Relaxed point defects in ScHf2NbCo8 (R3m)

Each is one defect in a periodic cell, named by the atoms that it adds and removes. Nearby atoms may have rearranged, and its site needn't be the most stable one. Unless it was free, the lattice is the bulk crystal's, which may come from another functional.

One interstitial H atom (Co24HHf6Nb3Sc3, net moment 26.3 μB), relaxed in r2SCAN with the lattice free:
37
Lattice="-7.2876 4.2075 0.0021 -9.7184 5.6109 7.937 14.5755 0.0007 -0.0031" pbc="T T T"
Co -2.417 1.416 0.521
Co 2.429 1.395 0.519
Co 7.28 1.413 0.509
Hf 0.021 2.817 0.98
Hf 4.835 2.825 0.989
Hf 9.723 2.791 0.978
H 2.448 4.203 1.781
Co -2.414 2.816 2.51
Co 7.281 2.816 2.49
Co -8.491 4.916 2.51
Co -6.07 4.899 2.511
Co -3.639 4.904 2.509
Co -1.222 4.918 2.492
Co 1.177 4.937 2.548
Co 2.429 2.754 2.575
Co 3.694 4.944 2.575
Hf -4.841 2.892 4.028
Hf -7.348 6.963 4.029
Hf -2.374 6.987 4.031
Co -2.415 4.218 4.481
Co 2.417 4.221 4.513
Co 7.292 4.2 4.479
Nb 0.09 5.565 4.859
Nb 4.783 5.57 4.966
Nb -4.855 5.705 4.968
Co -7.279 5.62 6.445
Co -2.447 5.626 6.439
Co -13.35 7.717 6.445
Co -10.931 7.71 6.446
Co -8.494 7.712 6.444
Co -1.231 7.731 6.439
Co 2.436 5.62 6.461
Co -6.073 7.713 6.464
Co -3.647 7.722 6.463
Sc -0.015 5.625 7.755
Sc -9.712 5.617 7.931
Sc -4.857 5.612 7.93

One Sc vacancy (Co32Hf8Nb4Sc3, net moment 33.7 μB), relaxed in r2SCAN:
47
Lattice="0 -5.5985 -7.9129 -4.8485 -2.7992 7.9129 -4.8488 2.7995 -7.913" pbc="T T T"
Co -4.849 -2.799 -11.348
Co -6.058 -3.497 -9.41
Co -3.639 -3.497 -9.41
Co -4.849 -1.403 -9.41
Co -7.229 -4.174 -7.412
Co -2.468 -4.174 -7.412
Co -4.849 -0.05 -7.412
Hf -4.849 -2.799 -6.944
Co -6.058 -4.886 -5.402
Co -3.639 -4.886 -5.402
Co -7.26 -2.803 -5.402
Co -2.437 -2.803 -5.402
Co -6.051 -0.708 -5.402
Co -3.646 -0.709 -5.402
Co -8.469 -4.889 -5.345
Co -1.228 -4.889 -5.345
Co -4.849 1.381 -5.345
Hf -4.848 -2.799 -3.897
Co -4.849 -5.578 -3.464
Co -7.255 -1.41 -3.464
Co -2.442 -1.41 -3.464
Nb -7.325 -4.228 -2.916
Nb -2.373 -4.229 -2.915
Nb -4.849 0.06 -2.916
Co -6.092 -6.281 -1.521
Co -3.605 -6.281 -1.52
Co -4.848 -4.191 -1.488
Co -8.486 -2.135 -1.521
Co -6.054 -2.103 -1.489
Co -3.643 -2.103 -1.488
Co -1.212 -2.135 -1.52
Co -7.243 0.018 -1.521
Co -2.455 0.018 -1.521
Sc -7.204 -4.159 0.059
Sc -2.493 -4.159 0.059
Sc -4.849 -0.079 0.059
Co -4.849 -2.799 0.503
Hf -4.849 -6.012 0.844
Hf -7.631 -1.193 0.844
Hf -2.066 -1.193 0.844
Co -6.062 -3.5 2.492
Co -3.635 -3.5 2.492
Co -4.849 -1.398 2.492
Hf -4.849 -5.496 3.923
Hf -7.184 -1.451 3.923
Hf -2.513 -1.451 3.923
Nb -4.849 -2.799 5.449
